Relaxed surfaces of Sc3Hf4N8 (C2/m)

Miller indices refer to the conventional cell with roughly a = 9.0 Å, b = 9.0 Å, c = 6.4 Å, beta = 134.6°. A slab's termination, or an adsorbate's site, needn't be the most stable one. Unless it was free, the lattice is the bulk crystal's, which may come from another functional.

A (001) slab with HfN4Sc3 beyond the crystal's formula (Hf9N20Sc9), relaxed in r2SCAN:
38
Lattice="6.3404 0 0 -0.0456 6.3402 0 0 0 24.273" pbc="T T F"
N 4.69 4.724 7.355
N 1.601 1.613 7.613
N 4.726 1.6 7.712
Hf 3.201 3.225 7.732
Sc 6.298 3.191 7.683
N 1.566 4.738 7.712
Sc 3.146 6.32 7.683
Sc 6.234 6.279 7.698
N 3.104 0.062 9.844
N 0.04 3.104 9.844
N 3.106 3.128 9.81
N 0.044 0.044 9.861
Hf 1.57 1.582 9.871
Hf 4.753 1.57 9.897
Hf 1.536 4.764 9.897
N 1.555 1.566 11.992
Hf 0.001 0.001 12.137
Sc 3.171 0.001 12.137
N 4.752 1.579 12.137
Sc -0.022 3.171 12.137
Sc 3.149 3.171 12.137
N 1.545 4.764 12.137
N 4.742 4.776 12.281
Hf 4.761 1.579 14.376
N 6.258 3.239 14.429
Hf 1.545 4.773 14.376
Hf 4.727 4.761 14.402
N 3.194 6.281 14.429
N 6.254 6.299 14.412
N 3.192 3.215 14.463
Hf 3.096 3.118 16.541
Sc 3.152 0.022 16.59
Sc 0.063 0.064 16.575
N 4.732 1.605 16.561
Sc 0 3.152 16.59
N 1.571 4.743 16.561
N 4.696 4.73 16.66
N 1.607 1.619 16.918

A (001) slab with Hf2N8Sc4 beyond the crystal's formula (Hf18N40Sc16), relaxed in r2SCAN:
74
Lattice="6.3404 0 0 0.0913 12.6804 0 0 0 24.273" pbc="T T F"
N 4.533 1.804 7.152
N 4.783 7.871 7.247
N 1.611 4.798 7.549
Sc 3.349 0.116 7.584
Sc 6.203 2.93 7.61
Hf 3.128 3.186 7.634
Sc 3.219 6.374 7.63
Sc 6.306 6.395 7.627
Sc 0.125 9.585 7.598
N 1.833 10.86 7.62
Hf 3.361 9.441 7.74
N 1.68 1.691 7.772
N 4.753 4.763 7.753
N 1.639 7.899 7.767
N 4.788 10.957 7.787
Hf 1.695 11.134 9.743
Hf 1.534 1.546 9.779
N 0.053 3.206 9.844
N 3.12 3.243 9.813
Hf 4.744 4.736 9.82
Hf 1.562 4.753 9.825
N 0.066 6.288 9.846
Hf 1.615 7.94 9.843
N 0.162 9.61 9.836
Hf 4.927 11.206 9.798
N 3.232 12.641 9.815
N 3.117 6.259 9.855
N 3.192 9.535 9.862
N 0.186 12.618 10.066
N 1.588 4.756 11.952
N 1.689 11.107 12
Sc 3.221 0.013 12.133
Sc 0.024 3.169 12.137
Sc 3.194 3.169 12.137
N 4.778 4.763 12.111
Sc 3.168 6.324 12.14
Hf 6.298 6.377 12.108
N 1.601 7.906 12.117
Sc 0.07 9.509 12.137
Sc 3.24 9.509 12.137
N 1.611 1.575 12.162
N 4.879 11.111 12.156
Hf 0.182 12.641 12.165
N 4.8 1.582 12.321
N 4.791 7.911 12.273
N 6.294 6.4 14.207
N 6.322 0.05 14.427
N 3.272 0.079 14.418
Hf 4.827 1.584 14.448
N 6.336 3.132 14.43
N 6.318 9.408 14.437
N 3.288 9.483 14.411
Hf 4.865 11.078 14.43
Hf 1.645 1.601 14.453
N 3.269 3.094 14.46
Hf 4.855 4.792 14.494
N 3.248 6.377 14.458
Hf 1.553 7.812 14.475
Hf 4.785 7.884 14.53
N 1.636 1.574 16.52
N 4.709 4.647 16.501
N 1.692 8.061 16.486
Hf 3.119 9.577 16.533
N 4.841 11.119 16.506
Hf 3.261 3.152 16.639
Sc 0.174 12.623 16.646
Sc 3.261 12.644 16.643
N 4.777 1.54 16.724
Sc 0.186 3.407 16.663
Sc 3.04 6.222 16.689
N 4.646 8.158 16.653
Sc 6.354 9.433 16.675
N 1.697 11.147 17.026
N 1.855 4.534 17.122

A (001) slab with Hf2N10Sc6 beyond the crystal's formula (Hf18N42Sc18), relaxed in r2SCAN:
78
Lattice="8.9343 0 0 0 8.9988 0 0 0 28.5742" pbc="T T F"
N 2.721 8.685 8.597
N 2.189 4.488 9.474
N 6.642 8.996 9.465
Sc 2.254 6.794 9.667
Sc 6.695 2.244 9.816
Sc 2.236 2.303 9.781
N 6.738 4.5 9.76
Sc 6.696 6.756 9.831
Hf 4.525 8.988 9.754
Sc 8.772 8.996 9.849
N 2.191 0.022 9.883
N 4.467 2.234 9.879
N 8.925 2.277 9.862
Hf 0.091 4.513 9.876
Sc 4.367 4.508 9.862
N 4.497 6.729 9.909
N 8.927 6.729 9.862
N 0.049 0 12.021
Hf 2.229 0 11.986
N 4.4 0.001 11.982
Hf 0.001 2.242 12.033
N 2.231 2.167 11.993
Hf 4.463 2.227 12.021
N 6.704 2.343 11.984
N 4.53 4.495 12.028
Hf 6.69 4.503 12.028
N 8.882 4.5 11.957
N 6.709 6.654 11.998
Hf 0.023 6.758 12.031
N 2.231 6.842 12.025
Hf 4.437 6.766 12.022
N 6.674 4.502 14.139
N 2.205 0 14.154
Hf 0.002 0 14.287
Sc 4.469 0 14.287
N 0 2.237 14.285
Sc 2.235 2.235 14.292
Sc 6.702 2.233 14.292
N 4.466 2.265 14.282
Sc 0.002 4.499 14.287
Hf 4.469 4.499 14.287
N 4.472 6.734 14.292
N 0.004 6.762 14.289
Sc 2.236 6.766 14.282
Sc 6.703 6.764 14.282
N 6.733 0 14.42
N 2.264 4.497 14.436
N 6.707 2.157 16.549
Hf 8.915 2.241 16.543
Hf 2.248 4.496 16.546
N 4.408 4.504 16.546
Hf 0.002 6.757 16.541
Hf 6.709 0 16.588
N 8.889 0 16.553
Hf 4.501 2.233 16.552
N 2.229 2.345 16.576
N 0.056 4.499 16.618
N 2.234 6.656 16.59
Hf 4.475 6.771 16.553
N 6.707 6.832 16.581
N 4.538 8.998 16.592
Sc 0.166 0.002 18.725
Sc 2.242 2.242 18.743
N 0.011 2.27 18.712
N 4.441 2.27 18.665
Sc 4.571 4.491 18.712
Hf 8.847 4.486 18.698
N 0.013 6.721 18.712
N 4.471 6.765 18.695
N 6.747 8.977 18.691
Hf 4.413 0.01 18.82
N 2.2 4.499 18.814
Sc 6.702 6.696 18.793
Sc 2.244 6.755 18.758
Sc 6.684 2.205 18.907
N 2.296 0.003 19.109
N 6.749 4.511 19.1
N 6.217 0.313 19.977
